Relaxed structures from a DFT study of the reaction Si2H6(g) → Si2H5* + H* (dissociative adsorption) at the two atoms of one dimer (bare Ge and bare Ge) on clean Ge(001)-2×1, strained by −1.5% in its plane

They can include metastable forms and reference structures, such as a clean host or a free molecule. Learned potentials proposed many of the starting structures, and made any amorphous part.

A slab (Ge112H38Si2), relaxed in r2SCAN+rVV10 with the first 64 atoms held:
152
Lattice="15.761 0 0 0 15.761 0 0 0 27.5" pbc="T T F"
H 1.97 0.81 6
H 5.91 0.81 6
H 9.851 0.81 6
H 13.791 0.81 6
H 1.97 3.13 6
H 5.91 3.13 6
H 9.851 3.13 6
H 13.791 3.13 6
H 1.97 4.751 6
H 5.91 4.751 6
H 9.851 4.751 6
H 13.791 4.751 6
H 1.97 7.07 6
H 5.91 7.07 6
H 9.851 7.07 6
H 13.791 7.07 6
H 1.97 8.691 6
H 5.91 8.691 6
H 9.851 8.691 6
H 13.791 8.691 6
H 1.97 11.01 6
H 5.91 11.01 6
H 9.851 11.01 6
H 13.791 11.01 6
H 1.97 12.631 6
H 5.91 12.631 6
H 9.851 12.631 6
H 13.791 12.631 6
H 1.97 14.951 6
H 5.91 14.951 6
H 9.851 14.951 6
H 13.791 14.951 6
Ge 1.97 1.97 7.013
Ge 5.91 1.97 7.013
Ge 9.851 1.97 7.013
Ge 13.791 1.97 7.013
Ge 1.97 5.91 7.013
Ge 5.91 5.91 7.013
Ge 9.851 5.91 7.013
Ge 13.791 5.91 7.013
Ge 1.97 9.851 7.013
Ge 5.91 9.851 7.013
Ge 9.851 9.851 7.013
Ge 13.791 9.851 7.013
Ge 1.97 13.791 7.013
Ge 5.91 13.791 7.013
Ge 9.851 13.791 7.013
Ge 13.791 13.791 7.013
Ge 0 1.97 8.442
Ge 3.94 1.97 8.442
Ge 7.88 1.97 8.442
Ge 11.821 1.97 8.442
Ge 0 5.91 8.442
Ge 3.94 5.91 8.442
Ge 7.88 5.91 8.442
Ge 11.821 5.91 8.442
Ge 0 9.851 8.442
Ge 3.94 9.851 8.442
Ge 7.88 9.851 8.442
Ge 11.821 9.851 8.442
Ge 0 13.791 8.442
Ge 3.94 13.791 8.442
Ge 7.88 13.791 8.442
Ge 11.821 13.791 8.442
Ge 4.004 0 9.87
Ge 7.87 0 9.867
Ge 11.881 0 9.87
Ge 15.748 0.001 9.868
Ge 3.955 3.941 9.867
Ge 7.824 3.941 9.871
Ge 11.835 3.935 9.859
Ge 15.698 3.94 9.868
Ge 4 7.881 9.869
Ge 7.866 7.881 9.864
Ge 11.879 7.881 9.865
Ge 15.74 7.882 9.863
Ge 3.956 11.819 9.868
Ge 7.824 11.82 9.872
Ge 11.836 11.824 9.86
Ge 15.699 11.82 9.87
Ge 2.001 0.004 11.212
Ge 9.878 0.001 11.215
Ge 1.941 3.943 11.208
Ge 9.834 3.935 11.206
Ge 1.99 7.887 11.2
Ge 9.877 7.881 11.202
Ge 1.943 11.821 11.211
Ge 9.834 11.823 11.207
Ge 5.944 -0.001 11.383
Ge 13.821 -0.001 11.384
Ge 5.881 3.944 11.385
Ge 13.754 3.937 11.377
Ge 5.938 7.88 11.382
Ge 13.815 7.88 11.38
Ge 5.882 11.816 11.388
Ge 13.755 11.822 11.38
Ge 1.97 1.976 12.622
Ge 9.85 1.971 12.623
Ge 1.954 5.922 12.605
Ge 9.852 5.904 12.594
Ge 1.96 9.847 12.62
Ge 9.851 9.855 12.6
Ge 1.968 13.792 12.617
Ge 9.849 13.79 12.618
Ge 13.765 5.906 12.847
Ge 5.913 1.971 12.855
Ge 13.784 1.969 12.854
Ge 5.913 5.914 12.86
Ge 5.915 9.844 12.863
Ge 13.766 9.853 12.85
Ge 5.913 13.789 12.857
Ge 13.783 13.79 12.857
Ge 3.868 1.833 14.221
Ge 11.742 1.836 14.225
Ge 0.071 2.099 14.215
Ge 7.954 2.105 14.224
Ge 0.052 5.76 14.2
Ge 7.993 5.785 14.171
Ge 3.842 6.035 14.193
Ge 11.724 6.057 14.214
Ge 3.854 9.718 14.216
Ge 11.725 9.702 14.219
Ge 0.053 9.994 14.207
Ge 7.992 9.974 14.18
Ge 0.072 13.656 14.214
Ge 7.957 13.652 14.221
Ge 3.864 13.924 14.215
Ge 11.737 13.921 14.223
Ge 2.952 3.932 15.019
Ge 10.835 3.944 15.01
Ge 0.906 7.875 15.011
Ge 2.954 11.823 15.02
Ge 10.827 11.814 15.012
Ge 0.979 15.758 15.018
Ge 8.858 15.759 15.024
Ge 8.825 7.877 15.149
H 5.977 7.933 15.514
Ge 8.457 3.964 15.837
Ge 3.286 7.867 15.818
Ge 8.45 11.8 15.845
Ge 0.567 3.938 15.856
Ge 11.278 7.876 15.905
Ge 0.572 11.819 15.856
Ge 3.359 15.757 15.858
Ge 11.238 15.759 15.862
H 7.941 7.798 16.84
Si 6.37 7.852 16.934
H 5.242 4.907 17.071
H 6.129 9.138 17.631
Si 5.686 5.917 18.067
H 6.808 5.37 18.868
H 4.56 6.272 18.963

A slab (Ge112H38Si2), relaxed in r2SCAN+rVV10 with the first 64 atoms held:
152
Lattice="15.761 0 0 0 15.761 0 0 0 27.5" pbc="T T F"
H 1.97 0.81 6
H 5.91 0.81 6
H 9.851 0.81 6
H 13.791 0.81 6
H 1.97 3.13 6
H 5.91 3.13 6
H 9.851 3.13 6
H 13.791 3.13 6
H 1.97 4.751 6
H 5.91 4.751 6
H 9.851 4.751 6
H 13.791 4.751 6
H 1.97 7.07 6
H 5.91 7.07 6
H 9.851 7.07 6
H 13.791 7.07 6
H 1.97 8.691 6
H 5.91 8.691 6
H 9.851 8.691 6
H 13.791 8.691 6
H 1.97 11.01 6
H 5.91 11.01 6
H 9.851 11.01 6
H 13.791 11.01 6
H 1.97 12.631 6
H 5.91 12.631 6
H 9.851 12.631 6
H 13.791 12.631 6
H 1.97 14.951 6
H 5.91 14.951 6
H 9.851 14.951 6
H 13.791 14.951 6
Ge 1.97 1.97 7.013
Ge 5.91 1.97 7.013
Ge 9.851 1.97 7.013
Ge 13.791 1.97 7.013
Ge 1.97 5.91 7.013
Ge 5.91 5.91 7.013
Ge 9.851 5.91 7.013
Ge 13.791 5.91 7.013
Ge 1.97 9.851 7.013
Ge 5.91 9.851 7.013
Ge 9.851 9.851 7.013
Ge 13.791 9.851 7.013
Ge 1.97 13.791 7.013
Ge 5.91 13.791 7.013
Ge 9.851 13.791 7.013
Ge 13.791 13.791 7.013
Ge 0 1.97 8.442
Ge 3.94 1.97 8.442
Ge 7.88 1.97 8.442
Ge 11.821 1.97 8.442
Ge 0 5.91 8.442
Ge 3.94 5.91 8.442
Ge 7.88 5.91 8.442
Ge 11.821 5.91 8.442
Ge 0 9.851 8.442
Ge 3.94 9.851 8.442
Ge 7.88 9.851 8.442
Ge 11.821 9.851 8.442
Ge 0 13.791 8.442
Ge 3.94 13.791 8.442
Ge 7.88 13.791 8.442
Ge 11.821 13.791 8.442
Ge 4 0 9.868
Ge 7.869 0.001 9.866
Ge 11.881 0 9.87
Ge 15.746 0 9.866
Ge 3.952 3.94 9.865
Ge 7.821 3.94 9.87
Ge 11.836 3.938 9.864
Ge 15.699 3.94 9.87
Ge 4 7.88 9.869
Ge 7.869 7.881 9.865
Ge 11.881 7.88 9.868
Ge 15.747 7.881 9.866
Ge 3.954 11.82 9.866
Ge 7.824 11.82 9.871
Ge 11.839 11.822 9.863
Ge 15.7 11.82 9.871
Ge 1.996 0.001 11.209
Ge 9.878 0.001 11.212
Ge 1.942 3.94 11.21
Ge 9.828 3.937 11.208
Ge 1.996 7.882 11.21
Ge 9.878 7.884 11.208
Ge 1.944 11.819 11.211
Ge 9.833 11.82 11.207
Ge 5.941 0.002 11.38
Ge 13.821 0 11.383
Ge 5.878 3.941 11.38
Ge 13.758 3.94 11.383
Ge 5.941 7.882 11.38
Ge 13.82 7.88 11.382
Ge 5.88 11.82 11.382
Ge 13.758 11.818 11.385
Ge 1.969 1.97 12.617
Ge 9.848 1.97 12.621
Ge 1.967 5.911 12.616
Ge 9.846 5.907 12.604
Ge 1.97 9.85 12.621
Ge 9.85 9.857 12.611
Ge 1.969 13.791 12.615
Ge 9.852 13.789 12.613
Ge 5.908 1.972 12.854
Ge 13.787 1.97 12.855
Ge 5.906 5.911 12.851
Ge 13.782 5.911 12.855
Ge 13.78 9.847 12.859
Ge 5.91 9.85 12.855
Ge 5.906 13.793 12.851
Ge 13.788 13.79 12.856
Ge 3.862 1.837 14.216
Ge 11.741 1.837 14.222
Ge 0.074 2.101 14.215
Ge 7.952 2.11 14.221
Ge 0.073 5.774 14.214
Ge 7.967 5.771 14.183
Ge 3.861 6.044 14.214
Ge 11.731 6.05 14.21
Ge 3.866 9.718 14.22
Ge 11.732 9.704 14.225
Ge 0.072 9.981 14.215
Ge 7.973 9.987 14.188
Ge 0.076 13.654 14.215
Ge 7.955 13.664 14.204
Ge 3.861 13.926 14.215
Ge 11.74 13.922 14.218
Ge 8.858 0.005 15.015
Ge 2.957 3.941 15.015
Ge 10.832 3.944 15.008
Ge 0.975 7.877 15.018
Ge 2.96 11.822 15.017
Ge 10.84 11.817 15.014
Ge 0.979 15.758 15.016
Ge 8.805 7.876 15.098
Ge 8.454 3.957 15.846
Ge 8.455 11.827 15.831
Ge 3.356 0.001 15.857
Ge 11.235 -0.001 15.857
Ge 0.581 3.938 15.854
Ge 3.357 7.878 15.856
Ge 11.242 7.868 15.881
Ge 0.581 11.818 15.854
H 7.882 7.703 16.817
H 6.293 9.479 17.175
Si 7.276 8.628 17.884
H 10.124 10.06 17.997
H 6.576 7.679 18.785
Si 9.028 9.763 18.948
H 8.505 11.017 19.542
H 9.544 8.88 20.025

A slab (Ge112H38Si2), relaxed in r2SCAN+rVV10 with the first 64 atoms held:
152
Lattice="15.761 0 0 0 15.761 0 0 0 27.5" pbc="T T F"
H 1.97 0.81 6
H 5.91 0.81 6
H 9.851 0.81 6
H 13.791 0.81 6
H 1.97 3.13 6
H 5.91 3.13 6
H 9.851 3.13 6
H 13.791 3.13 6
H 1.97 4.751 6
H 5.91 4.751 6
H 9.851 4.751 6
H 13.791 4.751 6
H 1.97 7.07 6
H 5.91 7.07 6
H 9.851 7.07 6
H 13.791 7.07 6
H 1.97 8.691 6
H 5.91 8.691 6
H 9.851 8.691 6
H 13.791 8.691 6
H 1.97 11.01 6
H 5.91 11.01 6
H 9.851 11.01 6
H 13.791 11.01 6
H 1.97 12.631 6
H 5.91 12.631 6
H 9.851 12.631 6
H 13.791 12.631 6
H 1.97 14.951 6
H 5.91 14.951 6
H 9.851 14.951 6
H 13.791 14.951 6
Ge 1.97 1.97 7.013
Ge 5.91 1.97 7.013
Ge 9.851 1.97 7.013
Ge 13.791 1.97 7.013
Ge 1.97 5.91 7.013
Ge 5.91 5.91 7.013
Ge 9.851 5.91 7.013
Ge 13.791 5.91 7.013
Ge 1.97 9.851 7.013
Ge 5.91 9.851 7.013
Ge 9.851 9.851 7.013
Ge 13.791 9.851 7.013
Ge 1.97 13.791 7.013
Ge 5.91 13.791 7.013
Ge 9.851 13.791 7.013
Ge 13.791 13.791 7.013
Ge 0 1.97 8.442
Ge 3.94 1.97 8.442
Ge 7.88 1.97 8.442
Ge 11.821 1.97 8.442
Ge 0 5.91 8.442
Ge 3.94 5.91 8.442
Ge 7.88 5.91 8.442
Ge 11.821 5.91 8.442
Ge 0 9.851 8.442
Ge 3.94 9.851 8.442
Ge 7.88 9.851 8.442
Ge 11.821 9.851 8.442
Ge 0 13.791 8.442
Ge 3.94 13.791 8.442
Ge 7.88 13.791 8.442
Ge 11.821 13.791 8.442
Ge 4 -0.001 9.868
Ge 7.868 0 9.867
Ge 11.879 0 9.871
Ge 15.745 0.001 9.866
Ge 3.953 3.94 9.865
Ge 7.822 3.941 9.87
Ge 11.839 3.937 9.861
Ge 15.7 3.94 9.868
Ge 4.002 7.881 9.869
Ge 7.868 7.88 9.866
Ge 11.879 7.881 9.869
Ge 15.747 7.881 9.866
Ge 3.954 11.82 9.867
Ge 7.819 11.821 9.869
Ge 11.833 11.821 9.864
Ge 15.699 11.822 9.868
Ge 1.996 0.001 11.208
Ge 9.877 -0.001 11.216
Ge 1.942 3.94 11.208
Ge 9.833 3.933 11.202
Ge 1.997 7.882 11.208
Ge 9.877 7.879 11.211
Ge 1.941 11.821 11.209
Ge 9.824 11.817 11.207
Ge 13.819 0.002 11.384
Ge 5.878 3.941 11.38
Ge 13.759 3.942 11.381
Ge 5.941 7.882 11.382
Ge 13.82 7.881 11.381
Ge 5.879 11.818 11.385
Ge 13.759 11.824 11.379
Ge 5.94 15.758 11.381
Ge 1.966 1.971 12.617
Ge 9.845 1.973 12.623
Ge 1.969 5.911 12.615
Ge 9.854 5.898 12.602
Ge 1.965 9.851 12.618
Ge 9.835 9.852 12.614
Ge 1.967 13.792 12.614
Ge 9.848 13.785 12.618
Ge 5.904 1.968 12.849
Ge 13.785 9.855 12.847
Ge 13.784 1.974 12.856
Ge 5.907 5.912 12.852
Ge 13.784 5.911 12.853
Ge 5.91 9.849 12.861
Ge 5.907 13.789 12.857
Ge 13.786 13.793 12.856
Ge 3.86 1.838 14.215
Ge 11.736 1.85 14.223
Ge 0.071 2.105 14.215
Ge 7.943 2.103 14.216
Ge 0.073 5.777 14.211
Ge 7.975 5.762 14.173
Ge 3.863 6.047 14.216
Ge 11.738 6.052 14.215
Ge 3.86 9.718 14.216
Ge 11.734 9.732 14.197
Ge 0.068 9.986 14.214
Ge 7.965 9.986 14.214
Ge 0.074 13.658 14.214
Ge 7.954 13.654 14.218
Ge 3.859 13.927 14.216
Ge 11.74 13.933 14.221
Ge 0.977 0.002 15.016
Ge 8.856 0.001 15.016
Ge 2.957 3.943 15.016
Ge 10.832 3.953 15.029
Ge 0.972 7.882 15.018
Ge 2.955 11.822 15.016
Ge 10.833 11.83 15.015
Ge 8.811 7.866 15.093
Ge 8.436 3.95 15.842
Ge 11.256 7.901 15.84
Ge 3.356 0.003 15.857
Ge 11.232 0.009 15.856
Ge 0.575 3.943 15.854
Ge 3.354 7.883 15.856
Ge 0.575 11.821 15.855
Ge 8.456 11.816 15.86
H 7.923 7.592 16.818
H 10.682 5.524 17.648
Si 8.487 7.806 18.234
H 9.092 9.157 18.23
Si 9.975 6.09 18.822
H 7.261 7.811 19.076
H 9.211 5.015 19.503
H 10.965 6.665 19.766
